Relaxed structures from a DFT study of Cp adsorbed on Al/Ni-terminated NiAl(110) precovered with 0.6 Ni(Cp) per nm²

They can include metastable forms and reference structures, such as a clean host or a free molecule. Learned potentials proposed many of the starting structures, and made any amorphous part.

A slab (Al56C10H10Ni57), relaxed in rev-vdW-DF2 with the first 56 atoms held:
133
Lattice="14.112 0 0 -4.704 11.6418 0 0 0 22.5" pbc="T T F"
Ni 0 0 6
Ni 7.056 0 6
Al 4.704 0.832 6
Al 11.76 0.832 6
Ni 2.352 1.663 6
Ni 9.408 1.663 6
Al 0 2.495 6
Al 7.056 2.495 6
Ni 4.704 3.326 6
Ni 11.76 3.326 6
Al 2.352 4.158 6
Al 9.408 4.158 6
Ni 0 4.989 6
Ni 7.056 4.989 6
Al -2.352 5.821 6
Al 4.704 5.821 6
Ni 2.352 6.652 6
Ni 9.408 6.652 6
Al 0 7.484 6
Al 7.056 7.484 6
Ni -2.352 8.316 6
Ni 4.704 8.316 6
Al 2.352 9.147 6
Al 9.408 9.147 6
Ni 0 9.979 6
Ni 7.056 9.979 6
Al -2.352 10.81 6
Al 4.704 10.81 6
Ni 3.528 0 8.037
Ni 10.584 0 8.037
Al 1.176 0.832 8.037
Al 8.232 0.832 8.037
Ni 5.88 1.663 8.037
Ni 12.936 1.663 8.037
Al 3.528 2.495 8.037
Al 10.584 2.495 8.037
Ni 1.176 3.326 8.037
Ni 8.232 3.326 8.037
Al -1.176 4.158 8.037
Al 5.88 4.158 8.037
Ni 3.528 4.989 8.037
Ni 10.584 4.989 8.037
Al 1.176 5.821 8.037
Al 8.232 5.821 8.037
Ni -1.176 6.652 8.037
Ni 5.88 6.652 8.037
Al 3.528 7.484 8.037
Al 10.584 7.484 8.037
Ni 1.176 8.316 8.037
Ni 8.232 8.316 8.037
Al -1.176 9.147 8.037
Al 5.88 9.147 8.037
Ni -3.528 9.979 8.037
Ni 3.528 9.979 8.037
Al 1.176 10.81 8.037
Al 8.232 10.81 8.037
Ni 2.366 1.669 10.034
Ni 9.411 1.653 10.049
Al 0.027 2.523 10.026
Al 7.043 2.481 10.046
Ni 4.69 3.313 10.019
Ni 11.769 3.339 10.047
Al 2.352 4.158 10.043
Ni 0.013 5.02 10.035
Al -2.343 5.844 10.045
Ni 2.329 6.641 10.019
Ni -2.35 8.344 10.023
Al 2.329 9.139 10.047
Ni -0.012 9.985 10.048
Al 4.681 10.796 10.029
Ni 2.329 11.629 10.038
Ni -0.002 0.015 10.053
Al 4.699 0.828 10.067
Al 11.762 0.851 10.113
Al 9.419 4.143 10.064
Ni 7.062 5.007 10.113
Al 4.703 5.808 10.086
Ni 9.382 6.663 10.11
Al -0.008 7.5 10.063
Ni 4.696 8.274 10.066
Al 9.399 9.159 10.096
Ni 7.085 9.99 10.099
Al -2.35 10.826 10.061
Al 7.053 7.486 10.166
Ni 3.53 0.008 12.002
Ni 5.863 1.641 11.996
Ni 13.098 1.814 11.989
Ni 8.224 3.261 11.952
Ni 1.207 3.365 11.979
Ni 3.461 4.953 11.982
Ni 10.642 4.988 11.95
Ni -1.164 6.685 11.993
Ni 1.141 8.334 11.995
Ni -3.511 10.048 11.99
Ni 3.476 9.957 11.966
Ni 5.738 11.575 11.988
Al 5.845 4.094 12.109
Al 3.426 7.474 12.125
Al 10.63 7.516 12.112
Al 5.827 9.166 12.095
Al 8.192 0.809 12.187
Al 1.22 0.87 12.192
Al 3.53 2.493 12.213
Al 10.611 2.471 12.229
Al -1.146 4.216 12.181
Al 8.301 5.724 12.19
Al 1.163 5.839 12.219
Ni 5.736 6.615 12.157
Ni 8.257 8.483 12.163
Al -1.195 9.171 12.214
Al 1.157 10.806 12.21
Al 8.212 10.979 12.237
Ni 11.756 0.921 13.77
C 5.979 7.607 14.07
C 7.158 8.507 14.053
C 6.464 6.264 14.165
C 7.927 6.283 14.213
C 8.332 7.689 14.156
H 7.109 9.521 14.449
H 5.023 7.922 14.492
H 5.87 5.444 14.569
H 9.272 8.05 14.574
H 8.482 5.556 14.809
H 11.775 3.387 15.283
H -0.163 1.787 15.432
H 9.568 1.82 15.425
C 11.765 2.304 15.38
C 10.6 1.476 15.454
C 12.912 1.46 15.464
C 11.028 0.121 15.59
C 12.46 0.11 15.601
H 5.667 10.902 15.688
H 8.397 10.883 15.736

A slab (Al56C10H10Ni57), relaxed in rev-vdW-DF2 with the first 56 atoms held:
133
Lattice="14.112 0 0 -4.704 11.6418 0 0 0 22.5" pbc="T T F"
Ni 0 0 6
Ni 7.056 0 6
Al 4.704 0.832 6
Al 11.76 0.832 6
Ni 2.352 1.663 6
Ni 9.408 1.663 6
Al 0 2.495 6
Al 7.056 2.495 6
Ni 4.704 3.326 6
Ni 11.76 3.326 6
Al 2.352 4.158 6
Al 9.408 4.158 6
Ni 0 4.989 6
Ni 7.056 4.989 6
Al -2.352 5.821 6
Al 4.704 5.821 6
Ni 2.352 6.652 6
Ni 9.408 6.652 6
Al 0 7.484 6
Al 7.056 7.484 6
Ni -2.352 8.316 6
Ni 4.704 8.316 6
Al 2.352 9.147 6
Al 9.408 9.147 6
Ni 0 9.979 6
Ni 7.056 9.979 6
Al -2.352 10.81 6
Al 4.704 10.81 6
Ni 3.528 0 8.037
Ni 10.584 0 8.037
Al 1.176 0.832 8.037
Al 8.232 0.832 8.037
Ni 5.88 1.663 8.037
Ni 12.936 1.663 8.037
Al 3.528 2.495 8.037
Al 10.584 2.495 8.037
Ni 1.176 3.326 8.037
Ni 8.232 3.326 8.037
Al -1.176 4.158 8.037
Al 5.88 4.158 8.037
Ni 3.528 4.989 8.037
Ni 10.584 4.989 8.037
Al 1.176 5.821 8.037
Al 8.232 5.821 8.037
Ni -1.176 6.652 8.037
Ni 5.88 6.652 8.037
Al 3.528 7.484 8.037
Al 10.584 7.484 8.037
Ni 1.176 8.316 8.037
Ni 8.232 8.316 8.037
Al -1.176 9.147 8.037
Al 5.88 9.147 8.037
Ni -3.528 9.979 8.037
Ni 3.528 9.979 8.037
Al 1.176 10.81 8.037
Al 8.232 10.81 8.037
Ni 7.048 0.001 10.048
Al 11.733 0.818 10.033
Ni 9.377 1.655 10.019
Al 7.039 2.483 10.043
Ni 4.717 3.331 10.034
Al 2.374 4.178 10.032
Al 4.71 5.823 10.046
Ni 2.361 6.67 10.037
Al 0.018 7.499 10.05
Ni 4.695 8.313 10.036
Ni -0.004 9.99 10.044
Ni 7.042 9.963 10.02
Ni 0.004 0.019 10.051
Al 4.699 0.836 10.07
Ni 2.343 1.669 10.064
Al -0.004 2.498 10.123
Ni 11.755 3.353 10.099
Al 9.415 4.159 10.099
Ni 0.003 4.99 10.052
Ni 7.065 4.977 10.055
Al -2.349 5.816 10.1
Al 7.052 7.477 10.058
Ni -2.344 8.314 10.059
Al 2.349 9.157 10.068
Al 9.409 9.155 10.066
Al -2.352 10.824 10.057
Al 4.69 10.801 10.057
Ni 9.421 6.639 10.173
Ni 3.502 0.025 11.993
Ni 12.778 1.559 12.002
Ni 5.885 1.658 11.996
Ni 8.163 3.27 11.959
Ni 1.342 3.429 11.996
Ni 3.558 5.021 11.976
Ni 5.85 6.645 11.977
Ni -1.101 6.685 11.959
Ni 1.185 8.341 11.998
Ni 8.22 8.296 11.973
Ni -3.517 10.042 11.975
Ni 3.523 9.979 11.999
Ni 5.84 11.593 11.978
Al 10.526 2.44 12.125
Ni 10.612 4.982 12.113
Al 8.22 0.811 12.213
Al 3.572 2.506 12.187
Al -1.089 4.1 12.213
Al 5.861 4.157 12.199
Al 8.177 5.805 12.218
Al 1.211 5.858 12.188
Al 3.528 7.499 12.207
Al 10.613 7.559 12.21
Al 5.87 9.129 12.191
Al -1.167 9.181 12.189
Al 1.161 10.822 12.202
Al 8.212 10.777 12.164
Al 1.132 0.898 12.27
Ni -0.014 2.517 13.767
C 10.444 5.271 14.272
H 11.077 4.411 14.496
C 9.015 5.272 14.486
C 10.879 6.635 14.473
H 8.407 4.373 14.582
H -2.191 6.943 14.565
C 8.598 6.595 14.743
C 9.747 7.435 14.735
H 7.578 6.915 14.943
H 9.754 8.506 14.927
H 1.897 1.093 15.417
C 1.029 1.747 15.442
H 1.944 3.8 15.436
H 13.414 0.304 15.482
C -0.34 1.331 15.487
C 12.955 2.499 15.546
C 1.054 3.177 15.465
C -0.296 3.643 15.535
H 11.869 2.506 15.609
H -0.607 4.684 15.599

A slab (Al56C10H10Ni57), relaxed in rev-vdW-DF2 with the first 56 atoms held:
133
Lattice="14.112 0 0 -4.704 11.6418 0 0 0 22.5" pbc="T T F"
Ni 0 0 6
Ni 7.056 0 6
Al 4.704 0.832 6
Al 11.76 0.832 6
Ni 2.352 1.663 6
Ni 9.408 1.663 6
Al 0 2.495 6
Al 7.056 2.495 6
Ni 4.704 3.326 6
Ni 11.76 3.326 6
Al 2.352 4.158 6
Al 9.408 4.158 6
Ni 0 4.989 6
Ni 7.056 4.989 6
Al -2.352 5.821 6
Al 4.704 5.821 6
Ni 2.352 6.652 6
Ni 9.408 6.652 6
Al 0 7.484 6
Al 7.056 7.484 6
Ni -2.352 8.316 6
Ni 4.704 8.316 6
Al 2.352 9.147 6
Al 9.408 9.147 6
Ni 0 9.979 6
Ni 7.056 9.979 6
Al -2.352 10.81 6
Al 4.704 10.81 6
Ni 3.528 0 8.037
Ni 10.584 0 8.037
Al 1.176 0.832 8.037
Al 8.232 0.832 8.037
Ni 5.88 1.663 8.037
Ni 12.936 1.663 8.037
Al 3.528 2.495 8.037
Al 10.584 2.495 8.037
Ni 1.176 3.326 8.037
Ni 8.232 3.326 8.037
Al -1.176 4.158 8.037
Al 5.88 4.158 8.037
Ni 3.528 4.989 8.037
Ni 10.584 4.989 8.037
Al 1.176 5.821 8.037
Al 8.232 5.821 8.037
Ni -1.176 6.652 8.037
Ni 5.88 6.652 8.037
Al 3.528 7.484 8.037
Al 10.584 7.484 8.037
Ni 1.176 8.316 8.037
Ni 8.232 8.316 8.037
Al -1.176 9.147 8.037
Al 5.88 9.147 8.037
Ni -3.528 9.979 8.037
Ni 3.528 9.979 8.037
Al 1.176 10.81 8.037
Al 8.232 10.81 8.037
Ni 9.431 1.682 10.039
Al -0.014 2.479 10.044
Ni 0.003 4.976 10.029
Ni 7.087 4.998 10.034
Al -2.338 5.826 10.039
Al 4.724 5.83 10.045
Ni 2.363 6.656 10.037
Ni -2.36 8.316 10.015
Ni 4.718 8.321 10.049
Ni 7.062 9.978 10.05
Ni 9.395 11.626 10.025
Ni 7.046 0.003 10.061
Al 11.759 0.83 10.064
Ni 2.368 1.653 10.11
Al 7.035 2.479 10.061
Ni 4.688 3.299 10.105
Ni 11.747 3.312 10.061
Al 2.348 4.165 10.065
Al 9.423 4.165 10.077
Ni 9.405 6.644 10.06
Al 0.004 7.472 10.051
Al 7.067 7.483 10.069
Al 2.361 9.134 10.054
Al 9.402 9.137 10.062
Ni -0.02 9.982 10.069
Al -2.352 10.812 10.098
Al 4.718 10.812 10.058
Al 4.694 0.825 10.153
Ni 10.616 0.011 11.995
Ni 12.898 1.66 11.992
Ni 1.119 3.313 11.953
Ni 8.21 3.295 11.954
Ni 3.56 5.048 11.956
Ni 10.675 5.04 11.982
Ni -1.151 6.628 11.979
Ni 5.915 6.667 11.995
Ni 1.178 8.283 11.976
Ni 8.237 8.289 12.002
Ni -3.568 9.936 11.992
Ni 3.549 9.964 11.975
Al 1.107 0.81 12.118
Al 8.309 0.814 12.103
Ni 5.968 1.632 12.145
Al 5.906 4.201 12.09
Al -1.201 9.059 12.128
Al 1.212 10.742 12.1
Al 3.457 2.585 12.193
Al -1.166 4.149 12.181
Al 1.192 5.802 12.181
Al 3.542 7.493 12.198
Al 10.596 7.478 12.184
Al 5.895 9.154 12.202
Al 8.231 10.795 12.213
Ni -1.204 11.525 12.176
Al 10.571 2.529 12.319
Al 8.266 5.788 12.31
Ni 9.412 4.169 13.837
C 5.75 0.679 14.086
C -0.155 11.453 14.102
C 3.401 0.661 14.192
C 5.302 2.037 14.16
C 3.841 2.055 14.229
H 6.707 0.342 14.49
H 5.925 2.851 14.532
H -0.132 10.443 14.515
H 2.445 0.328 14.594
H 3.303 2.81 14.806
C 10.223 3.214 15.543
C 10.624 4.587 15.512
H 11.646 4.954 15.465
H 8.183 2.277 15.639
H 10.886 2.353 15.551
C 8.793 3.177 15.594
C 8.313 4.523 15.603
C 9.447 5.395 15.552
H 9.415 6.482 15.553
H 7.273 4.838 15.654

A slab (Al56C10H10Ni57), relaxed in rev-vdW-DF2 with the first 56 atoms held:
133
Lattice="14.112 0 0 -4.704 11.6418 0 0 0 22.5" pbc="T T F"
Ni 0 0 6
Ni 7.056 0 6
Al 4.704 0.832 6
Al 11.76 0.832 6
Ni 2.352 1.663 6
Ni 9.408 1.663 6
Al 0 2.495 6
Al 7.056 2.495 6
Ni 4.704 3.326 6
Ni 11.76 3.326 6
Al 2.352 4.158 6
Al 9.408 4.158 6
Ni 0 4.989 6
Ni 7.056 4.989 6
Al -2.352 5.821 6
Al 4.704 5.821 6
Ni 2.352 6.652 6
Ni 9.408 6.652 6
Al 0 7.484 6
Al 7.056 7.484 6
Ni -2.352 8.316 6
Ni 4.704 8.316 6
Al 2.352 9.147 6
Al 9.408 9.147 6
Ni 0 9.979 6
Ni 7.056 9.979 6
Al -2.352 10.81 6
Al 4.704 10.81 6
Ni 3.528 0 8.037
Ni 10.584 0 8.037
Al 1.176 0.832 8.037
Al 8.232 0.832 8.037
Ni 5.88 1.663 8.037
Ni 12.936 1.663 8.037
Al 3.528 2.495 8.037
Al 10.584 2.495 8.037
Ni 1.176 3.326 8.037
Ni 8.232 3.326 8.037
Al -1.176 4.158 8.037
Al 5.88 4.158 8.037
Ni 3.528 4.989 8.037
Ni 10.584 4.989 8.037
Al 1.176 5.821 8.037
Al 8.232 5.821 8.037
Ni -1.176 6.652 8.037
Ni 5.88 6.652 8.037
Al 3.528 7.484 8.037
Al 10.584 7.484 8.037
Ni 1.176 8.316 8.037
Ni 8.232 8.316 8.037
Al -1.176 9.147 8.037
Al 5.88 9.147 8.037
Ni -3.528 9.979 8.037
Ni 3.528 9.979 8.037
Al 1.176 10.81 8.037
Al 8.232 10.81 8.037
Al 4.689 0.806 10.023
Ni 2.357 1.673 10.01
Al 9.423 4.174 10.041
Ni 0.027 4.995 10.018
Al -2.327 5.83 10.039
Ni 2.361 6.647 10.048
Ni 9.423 6.67 10.03
Ni -2.344 8.32 10.044
Ni 4.685 8.3 10.024
Ni -0.003 9.959 10.035
Al -2.348 10.805 10.044
Ni -0.002 0.022 10.072
Ni 9.419 1.642 10.141
Al 0.002 2.498 10.086
Al 7.052 2.481 10.084
Ni 4.709 3.316 10.056
Ni 11.768 3.301 10.107
Al 2.366 4.163 10.054
Ni 7.044 4.969 10.051
Al 4.706 5.806 10.062
Al 0.008 7.479 10.068
Al 7.051 7.47 10.058
Al 2.343 9.136 10.061
Al 9.412 9.146 10.051
Ni 7.031 9.988 10.076
Al 4.699 10.812 10.101
Ni 2.359 11.635 10.052
Al 11.758 0.834 10.168
Ni 5.747 1.57 11.965
Ni 1.234 3.359 11.982
Ni 8.272 3.405 11.963
Ni 3.552 4.974 11.994
Ni 10.638 5.056 11.951
Ni 5.872 6.593 11.987
Ni -1.165 6.668 11.996
Ni 1.177 8.294 12.004
Ni 8.237 8.303 11.971
Ni 3.479 9.942 11.991
Ni -3.504 9.973 11.97
Ni -1.166 11.603 11.972
Al 1.28 0.825 12.121
Al -1.124 4.209 12.109
Al 5.844 9.048 12.123
Al 8.261 10.763 12.102
Al 8.132 0.872 12.243
Ni 13.104 1.656 12.162
Al 3.513 2.486 12.177
Al 10.543 2.589 12.193
Al 1.193 5.819 12.208
Al 8.253 5.835 12.163
Al 3.528 7.462 12.21
Al 10.589 7.502 12.202
Al -1.169 9.138 12.206
Al 1.163 10.77 12.19
Ni 5.825 11.529 12.168
Al 5.898 4.103 12.271
Ni 6.994 2.473 13.809
C 12.858 0.618 14.075
C 6.93 11.423 14.075
C 10.507 0.661 14.166
C 10.987 2.043 14.209
C 12.447 1.988 14.163
H 13.802 0.255 14.485
H 6.924 10.414 14.492
H 9.546 0.35 14.572
H -1.028 2.773 14.572
H 10.467 2.819 14.775
H 4.55 1.809 15.197
H 5.304 4.415 15.191
C 5.559 2.185 15.346
C 5.961 3.557 15.323
C 6.714 1.388 15.606
C 7.371 3.606 15.563
H 7.979 4.506 15.614
H 6.732 0.304 15.701
C 7.832 2.268 15.75
H 8.845 1.975 16.007
